Relaxed point defects in GaGe2Sb (I-42d)

Each is one defect in a periodic cell, named by the atoms that it adds and removes. Nearby atoms may have rearranged, and its site needn't be the most stable one. Unless it was free, the lattice is the bulk crystal's, which may come from another functional.

One interstitial Sb atom (Ga12Ge24Sb13, charge +1), loosely relaxed in r2SCAN+rVV10:
49
Lattice="2.947 -8.8411 -5.9169 2.947 8.8411 -5.9169 8.8411 -2.947 5.9169" pbc="T T T"
Ga 5.769 -2.907 -8.952
Ge 7.362 -1.614 -7.615
Ge 4.147 1.839 -7.574
Ge 4.411 -4.244 -7.427
Sb 6.51 0.996 -6.874
Sb 5.889 -5.884 -5.961
Ga 8.78 -2.929 -5.984
Sb 6.765 -0.956 -4.838
Ge 4.231 -7.345 -4.491
Ge 13.388 -4.344 -4.494
Ge 10.11 -1.409 -4.541
Ge 4.241 4.546 -4.454
Ge 7.499 -4.413 -4.441
Ge 4.235 -1.533 -4.363
Ge 7.629 1.633 -4.302
Sb 5.981 -8.838 -3.123
Ga 2.801 -5.822 -3.147
Ga 8.845 -5.894 -3.016
Sb 11.694 -2.931 -3.042
Ga 2.954 0.016 -2.966
Sb 5.815 3.012 -2.973
Ga 8.92 -0.045 -2.874
Sb 5.77 -3.138 -2.821
Ge 10.317 -10.477 -1.522
Ge 7.387 -7.212 -1.549
Ge 10.292 -4.579 -1.528
Ge 7.36 -1.379 -1.492
Ge 1.472 -1.28 -1.509
Ge 4.422 1.305 -1.489
Ge 10.304 1.389 -1.451
Ge 7.332 4.642 -1.544
Ge 4.282 -4.784 -1.406
Sb 8.874 -8.809 -0.063
Ga 11.839 -5.798 -0.105
Ga 5.97 0.035 -0.087
Sb 8.792 3.03 -0.053
Ga 6.006 -5.86 -0.04
Sb 2.963 -2.917 -0.044
Sb 8.89 -2.927 -0.003
Ga 11.746 0.125 0.034
Ge 10.475 -7.218 1.334
Ge 4.691 -1.458 1.357
Ge 7.212 1.492 1.434
Ge 7.222 -4.363 1.475
Ge 10.531 -1.437 1.477
Sb 8.843 -5.868 2.914
Ga 5.886 -2.906 2.91
Sb 8.845 0.018 2.915
Ga 8.849 -2.919 5.859

One interstitial Sb atom (Ga12Ge24Sb13, charge +3), relaxed in r2SCAN+rVV10:
49
Lattice="2.947 -8.8411 -5.9169 2.947 8.8411 -5.9169 8.8411 -2.947 5.9169" pbc="T T T"
Ga 5.932 -3.041 -8.801
Sb 8.862 -0.044 -8.848
Ge 7.466 -1.763 -7.38
Ge 4.498 -4.367 -7.334
Sb 4.595 1.485 -7.25
Sb 5.982 -5.986 -5.877
Ga 8.86 -3.107 -5.918
Ga 3.106 -2.959 -5.935
Ga 8.912 2.891 -5.889
Ga 2.986 8.782 -5.869
Sb 5.949 5.853 -5.846
Sb 6.162 -0.256 -5.671
Ga 2.966 2.944 -5.718
Ge 10.166 -1.567 -4.455
Ge 4.292 -7.425 -4.43
Ge 7.592 -4.508 -4.367
Ge 13.541 -4.517 -4.393
Ge 4.304 -1.574 -4.312
Ge 7.672 1.469 -4.337
Ge 4.344 4.385 -4.336
Ga 3.129 -5.816 -3.016
Sb 11.79 -3.165 -2.95
Ge 11.727 0.021 -3.001
Ga 8.905 -5.981 -2.935
Sb 5.985 -3.026 -2.881
Ga 3.039 -0.052 -2.884
Sb 5.961 2.889 -2.883
Ga 8.86 5.877 -2.932
Ga 8.865 -0.063 -2.847
Ge 10.389 -10.593 -1.461
Ge 7.382 -7.239 -1.473
Ge 10.326 -4.726 -1.39
Ge 4.491 -4.609 -1.376
Ge 7.434 -1.399 -1.377
Ge 1.572 -1.311 -1.377
Ge 4.511 1.224 -1.42
Ge 7.457 4.534 -1.435
Ge 10.33 1.337 -1.296
Sb 8.894 -8.896 -0.1
Ga 5.956 -0.077 0.046
Sb 8.919 -3.03 0.072
Sb 8.808 2.938 0.148
Ge 10.51 -7.313 1.465
Ge 7.178 -4.423 1.499
Ge 4.627 -1.503 1.534
Ge 10.535 -1.567 1.577
Ge 7.225 1.355 1.559
Sb 8.857 -5.802 3.029
Sb 8.901 -0.075 3.014

One interstitial Sb atom (Ga12Ge24Sb13, charge -1), relaxed in r2SCAN+rVV10:
49
Lattice="2.947 -8.8411 -5.9169 2.947 8.8411 -5.9169 8.8411 -2.947 5.9169" pbc="T T T"
Ga 5.758 -2.99 -9.003
Sb 8.8 -0.012 -8.815
Ge 4.253 1.91 -7.77
Ge 7.467 -2.013 -7.64
Ge 4.414 -4.306 -7.436
Sb 5.918 -5.951 -5.966
Ga 8.872 -3.019 -5.872
Sb 11.805 -0.036 -5.871
Sb 5.149 1.21 -5.466
Sb 6.628 -1.091 -5.374
Ge 4.262 -7.371 -4.451
Ge 13.395 -4.36 -4.478
Ge 4.161 4.442 -4.537
Ge 7.559 -4.54 -4.415
Ge 4.312 -1.856 -4.358
Ge 10.019 -1.418 -4.442
Ge 7.464 1.813 -4.291
Ga 2.993 -5.771 -3.109
Ga 3.179 -0.043 -3.108
Ga 8.559 -0.007 -3.056
Ga 8.878 -6.016 -2.975
Sb 11.698 -2.921 -3.024
Sb 5.85 -3.292 -2.787
Sb 5.881 3.275 -2.809
Ge 10.152 1.343 -1.623
Ge 10.363 -10.467 -1.478
Ge 10.306 -4.621 -1.532
Ge 7.296 -1.429 -1.501
Ge 1.583 -1.234 -1.542
Ge 4.521 1.346 -1.541
Ge 7.395 -7.231 -1.429
Ge 7.493 4.729 -1.359
Ge 4.323 -4.798 -1.275
Ga 11.681 0.125 -0.215
Ga 11.776 -5.925 -0.116
Sb 2.947 -2.916 0.021
Sb 8.89 -2.945 -0.029
Ga 0.055 -0.007 -0.043
Ga 5.923 -0.012 -0.047
Sb 8.857 2.958 -0.031
Ga 6.012 -5.892 0.086
Ge 10.465 -7.262 1.407
Ge 10.651 -1.5 1.373
Ge 7.263 1.405 1.448
Ge 7.24 -4.338 1.496
Ge 4.585 -1.392 1.495
Ga 5.92 -2.856 2.943
Sb 8.923 -0.077 2.886
Sb 8.852 -5.838 2.97

One interstitial Sb atom (Ga12Ge24Sb13, charge -3), loosely relaxed in r2SCAN+rVV10:
49
Lattice="2.947 -8.8411 -5.9169 2.947 8.8411 -5.9169 8.8411 -2.947 5.9169" pbc="T T T"
Ga 6.017 -0.031 -11.706
Ga 5.87 -3.124 -8.854
Ga 5.883 2.898 -8.851
Sb 8.801 -0.095 -8.84
Ge 4.414 -4.431 -7.401
Ge 4.388 1.563 -7.376
Ge 7.33 -1.775 -7.348
Ga 3.023 -3.016 -6
Ga 8.812 2.911 -5.951
Sb 5.982 -5.881 -5.881
Sb 5.855 -0.102 -5.921
Sb 11.8 -0.128 -5.89
Sb 5.911 5.823 -5.921
Ga 8.773 -3.036 -5.832
Ge 9.659 -6.354 -5.146
Ge 7.505 1.428 -4.46
Ge 4.218 4.35 -4.487
Ge 4.319 -7.333 -4.396
Ge 4.298 -1.66 -4.393
Ge 10.117 -1.552 -4.419
Ge 13.538 -4.454 -4.333
Ge 7.521 -4.438 -4.218
Ga 8.692 5.863 -3.063
Sb 11.768 -3.056 -2.951
Ga 2.999 -0.181 -3.008
Ga 8.854 0 -2.988
Sb 5.797 2.857 -2.983
Ga 8.883 -6.078 -2.89
Sb 6.005 -2.793 -2.752
Ge 10.536 1.255 -1.742
Ge 4.454 -4.596 -1.542
Ge 1.507 -1.345 -1.459
Ge 4.297 1.217 -1.543
Ge 7.201 4.582 -1.533
Ge 10.215 -10.832 -1.362
Ge 7.356 -7.307 -1.421
Ge 10.272 -4.673 -1.438
Ge 7.671 -0.744 -0.966
Sb 9.596 3.714 -0.801
Sb 8.871 -2.915 0.039
Ga 11.733 -0.08 0.006
Ga 5.747 0.32 0.177
Sb 8.99 1.149 0.753
Ge 10.6 -7.453 1.385
Ge 7.166 -4.425 1.418
Ge 4.576 -1.412 1.407
Ge 10.55 -1.616 1.611
Sb 8.999 -5.869 2.766
Sb 8.796 -0.283 3.152

One interstitial Sb atom (Ga12Ge24Sb13, charge +2, atomic moments summing to 0.5 μB), loosely relaxed in r2SCAN+rVV10:
49
Lattice="2.947 -8.8411 -5.9169 2.947 8.8411 -5.9169 8.8411 -2.947 5.9169" pbc="T T T"
Ga 5.878 0.001 -11.783
Ga 5.902 -2.973 -8.809
Sb 8.833 -0.011 -8.81
Sb 5.288 0.633 -8.024
Ge 4.494 -4.331 -7.351
Ge 7.442 -1.757 -7.296
Sb 6.016 -5.944 -5.916
Ga 3.075 -3.008 -5.875
Ga 8.908 -3.04 -5.838
Ga 8.909 2.913 -5.841
Ga 2.977 3.01 -5.849
Sb 5.904 5.911 -5.835
Sb 6.137 -0.228 -5.52
Ge 4.311 -7.354 -4.459
Ge 7.6 -4.487 -4.368
Ge 13.447 -4.504 -4.441
Ge 10.132 -1.44 -4.445
Ge 4.297 4.4 -4.37
Ge 4.267 -1.608 -4.266
Ge 7.671 1.52 -4.267
Ga 3.155 -5.692 -3.039
Sb 11.583 -3.238 -3.03
Ga 8.86 -6.004 -2.934
Ga 8.881 -0.051 -2.853
Ga 3 -0.038 -2.878
Sb 5.943 2.945 -2.889
Sb 11.734 3.031 -2.855
Ga 8.827 5.923 -2.906
Sb 5.959 -3.058 -2.843
Ge 12.243 -0.354 -2.498
Ge 10.358 -10.51 -1.464
Ge 7.366 -7.224 -1.433
Ge 7.417 -1.378 -1.406
Ge 1.499 -1.277 -1.388
Ge 4.521 1.244 -1.449
Ge 10.266 1.336 -1.377
Ge 7.411 4.586 -1.415
Ge 10.263 -4.784 -1.332
Ge 4.452 -4.602 -1.302
Sb 8.874 -8.853 -0.015
Ga 5.946 -0.067 0.043
Sb 8.887 -3.011 0.067
Sb 8.784 2.919 0.055
Ge 10.407 -7.279 1.537
Ge 7.165 -4.38 1.543
Ge 4.596 -1.461 1.547
Ge 10.597 -1.549 1.482
Ge 7.225 1.379 1.538
Sb 8.937 -0.054 2.966

Ge in place of one Ga atom (Ga31Ge65Sb32, charge +1), relaxed in r2SCAN+rVV10:
128
Lattice="11.7882 11.7882 0 -11.7882 11.7882 0 0 11.7882 11.8338" pbc="T T T"
Ga -0.003 5.915 0
Ga 5.892 5.903 0.002
Sb -2.943 8.84 0.008
Ga 0 11.799 0
Ga 5.882 11.796 0.004
Ge 11.784 11.791 0.001
Sb -2.942 14.727 -0.001
Sb 2.948 14.727 0.004
Sb 8.836 14.739 0.021
Ga 0.002 17.678 0.002
Sb 2.952 20.62 0.019
Ge -1.299 4.433 1.47
Ge -4.6 7.367 1.488
Ge 1.294 7.37 1.489
Ge -7.178 10.313 1.465
Ge -1.293 10.314 1.469
Ge 4.592 10.307 1.47
Ge -10.486 13.283 1.502
Ge -4.596 13.26 1.489
Ge 1.294 13.256 1.49
Ge 7.174 13.261 1.491
Ge -7.196 16.202 1.478
Ge -1.297 16.199 1.471
Ge 4.599 16.205 1.463
Ge 1.296 19.138 1.49
Ge -4.599 19.153 1.5
Ge -1.311 22.077 1.493
Sb 2.94 5.894 2.958
Ga -5.892 8.85 2.961
Ga -0.002 8.852 2.957
Ga 5.887 8.852 2.96
Sb -2.949 11.785 2.958
Sb 2.941 11.782 2.96
Sb 8.83 11.802 2.963
Ga -5.891 14.742 2.958
Ga 0.002 14.742 2.958
Ga 5.888 14.752 2.963
Ga 11.752 14.754 2.971
Sb -2.948 17.675 2.96
Sb 2.95 17.676 2.959
Sb 8.832 17.685 2.963
Ga 0.035 20.628 2.972
Sb 2.948 23.56 2.955
Ge -1.473 7.544 4.436
Ge -4.421 10.135 4.436
Ge 1.472 10.129 4.436
Ge -7.369 13.442 4.437
Ge -1.473 13.435 4.434
Ge 4.417 13.436 4.434
Ge -10.311 16.023 4.432
Ge -4.42 16.022 4.441
Ge 1.474 16.026 4.433
Ge 7.365 16.028 4.438
Ge -7.368 19.327 4.44
Ge -1.48 19.332 4.436
Ge 4.421 19.332 4.437
Ge -4.424 21.913 4.441
Ge 1.481 21.925 4.452
Ge -1.483 25.225 4.456
Ga -2.953 8.847 5.91
Ga 2.946 8.852 5.914
Sb 0.003 11.785 5.914
Sb 5.892 11.792 5.922
Ga -8.845 14.743 5.917
Ga -2.944 14.74 5.916
Ga 2.953 14.754 5.91
Ga 8.831 14.755 5.926
Sb -5.892 17.674 5.917
Sb 0.006 17.68 5.915
Sb 5.895 17.681 5.917
Ga -2.945 20.641 5.921
Ga 2.955 20.635 5.924
Sb 0 23.574 5.923
Sb 5.898 23.572 5.922
Sb -0.004 29.464 5.918
Ge -1.647 10.306 7.393
Ge -4.237 13.26 7.391
Ge 1.652 13.264 7.37
Ge -7.546 16.204 7.403
Ge -1.657 16.205 7.407
Ge 4.244 16.208 7.405
Ge -10.13 19.15 7.383
Ge -4.243 19.149 7.382
Ge 1.65 19.154 7.386
Ge 7.546 19.152 7.383
Ge -7.546 22.092 7.41
Ge -1.655 22.102 7.411
Ge 4.243 22.102 7.409
Ge -4.244 25.048 7.388
Ge 1.652 25.046 7.387
Ge -1.651 27.995 7.412
Ga 2.96 11.83 8.863
Sb 0.017 14.738 8.875
Sb 5.899 14.743 8.874
Ga -8.843 17.686 8.874
Ga -2.943 17.697 8.875
Ga 2.955 17.698 8.87
Ga 8.835 17.69 8.873
Sb -5.892 20.626 8.876
Sb -0.003 20.628 8.875
Sb 5.89 20.623 8.873
Sb 11.772 20.618 8.877
Ga -2.948 23.589 8.877
Ga 2.945 23.585 8.876
Ga 8.833 23.55 8.868
Sb 0 26.519 8.876
Sb 5.89 26.516 8.874
Ge -1.492 13.094 10.34
Ge -4.419 16.382 10.344
Ge -7.369 18.974 10.344
Ge -10.291 22.265 10.335
Ge 1.474 16.401 10.354
Ge -1.475 18.98 10.354
Ge 4.422 18.973 10.357
Ge -4.415 22.276 10.354
Ge 1.47 22.281 10.353
Ge 7.353 22.276 10.359
Ge -7.351 24.871 10.351
Ge -1.471 24.865 10.353
Ge 4.418 24.865 10.354
Ge -4.418 28.173 10.361
Ge 1.476 28.167 10.355
Ge -1.472 30.746 10.359
Sb 2.953 14.737 11.812
Ga -5.893 17.694 11.832
Sb 2.946 20.627 11.83
Sb 8.839 20.621 11.82
Ga -5.884 23.587 11.831

Ge in place of one Sb atom (Ga32Ge65Sb31, charge -1), relaxed in r2SCAN+rVV10:
128
Lattice="11.7882 11.7882 0 -11.7882 11.7882 0 0 11.7882 11.8338" pbc="T T T"
Ga -0.004 5.904 0.002
Ga 5.896 5.902 0.001
Sb -8.846 14.726 0.012
Sb 8.846 14.734 0.008
Ga 0.005 17.699 0.003
Sb -2.938 20.629 0.011
Sb 2.948 20.627 0.008
Ga -0.003 23.587 0.021
Ge -1.283 4.406 1.484
Ge -4.599 7.37 1.486
Ge 1.301 7.365 1.488
Ge -7.199 10.322 1.479
Ge -1.29 10.313 1.456
Ge 4.601 10.308 1.465
Ge -10.5 13.262 1.514
Ge -4.597 13.263 1.488
Ge 1.292 13.259 1.482
Ge 7.199 13.254 1.499
Ge -7.191 16.205 1.47
Ge -1.297 16.207 1.465
Ge 4.6 16.205 1.466
Ge -4.597 19.152 1.492
Ge 1.283 19.171 1.509
Ge -1.295 22.097 1.491
Ga -0.002 8.85 2.952
Ga -5.897 8.854 2.958
Ga 5.898 8.853 2.962
Sb -2.945 11.782 2.953
Sb 2.944 11.785 2.954
Ga -5.898 14.741 2.963
Ga 5.901 14.748 2.958
Ga 0.005 14.75 2.956
Sb -8.85 17.671 2.968
Sb -2.944 17.681 2.965
Sb 2.948 17.685 2.955
Sb 8.837 17.677 2.953
Ga 0.026 20.676 3.007
Sb -2.927 23.588 2.986
Sb 2.916 23.557 2.987
Ga -0.033 26.502 3.007
Ge -1.474 7.539 4.435
Ge -4.421 10.136 4.438
Ge 1.474 10.13 4.433
Ge -7.383 13.438 4.434
Ge -1.472 13.439 4.434
Ge 4.422 13.438 4.436
Ge -10.316 16.01 4.447
Ge -4.424 16.029 4.438
Ge 1.475 16.037 4.439
Ge 7.382 16.017 4.442
Ge -7.367 19.328 4.437
Ge -1.478 19.347 4.444
Ge 4.403 19.35 4.442
Ge -4.41 21.919 4.436
Ge 1.37 22.029 4.548
Ge -1.382 25.116 4.541
Ga -2.946 8.852 5.915
Ga 2.95 8.853 5.917
Sb -5.897 11.789 5.917
Sb 0.005 11.785 5.917
Ga -2.947 14.748 5.916
Ga 2.949 14.751 5.915
Sb -5.892 17.681 5.927
Sb 0.005 17.692 5.922
Sb 5.896 17.684 5.907
Ga -2.918 20.684 5.942
Ga 2.905 20.674 5.896
Sb -5.885 23.576 5.915
Ge 0.004 23.585 5.919
Ga -2.905 26.509 5.891
Ga 2.917 26.491 5.945
Sb 0.001 29.464 5.92
Ge -1.539 22.201 7.295
Ge 1.551 24.944 7.287
Ge -1.652 10.315 7.409
Ge -4.244 13.26 7.385
Ge 1.655 13.261 7.386
Ge -7.558 16.192 7.403
Ge -1.648 16.211 7.405
Ge 4.249 16.21 7.406
Ge 7.548 19.148 7.383
Ge -10.137 19.154 7.385
Ge -4.229 19.17 7.382
Ge 1.659 19.164 7.391
Ge -7.541 22.105 7.405
Ge 4.235 22.097 7.403
Ge -4.225 25.049 7.377
Ge -1.65 27.983 7.409
Sb -0.014 20.655 8.843
Ga -2.914 23.555 8.826
Ga 2.92 23.61 8.829
Sb 0.019 26.497 8.845
Ga -2.947 11.802 8.88
Ga 2.95 11.799 8.879
Sb -0.002 14.733 8.878
Ga -8.843 17.687 8.874
Ga -2.943 17.701 8.875
Ga 2.948 17.694 8.873
Ga 8.846 17.686 8.872
Sb -5.895 20.628 8.878
Sb 5.894 20.627 8.87
Sb -5.89 26.513 8.869
Sb 5.891 26.522 8.879
Sb 0.001 32.419 8.88
Ge -1.461 18.987 10.343
Ge -4.408 22.292 10.337
Ge 1.477 22.282 10.332
Ge -1.473 24.863 10.327
Ge 4.409 24.858 10.337
Ge 1.466 28.163 10.347
Ge -1.47 13.078 10.362
Ge -4.416 16.386 10.354
Ge 1.477 16.385 10.358
Ge -7.372 18.974 10.354
Ge 4.425 18.973 10.354
Ge -10.316 22.286 10.365
Ge 7.368 22.275 10.358
Ge -7.366 24.873 10.358
Ge -4.42 28.169 10.354
Ge -1.475 30.762 10.355
Ga -5.894 17.694 11.831
Sb -2.946 20.63 11.825
Sb 2.946 20.632 11.825
Ga -5.89 23.584 11.832
Ga 0.001 23.589 11.813
Ga 5.892 23.592 11.831
Sb -2.935 26.511 11.825
Sb 2.952 26.52 11.829
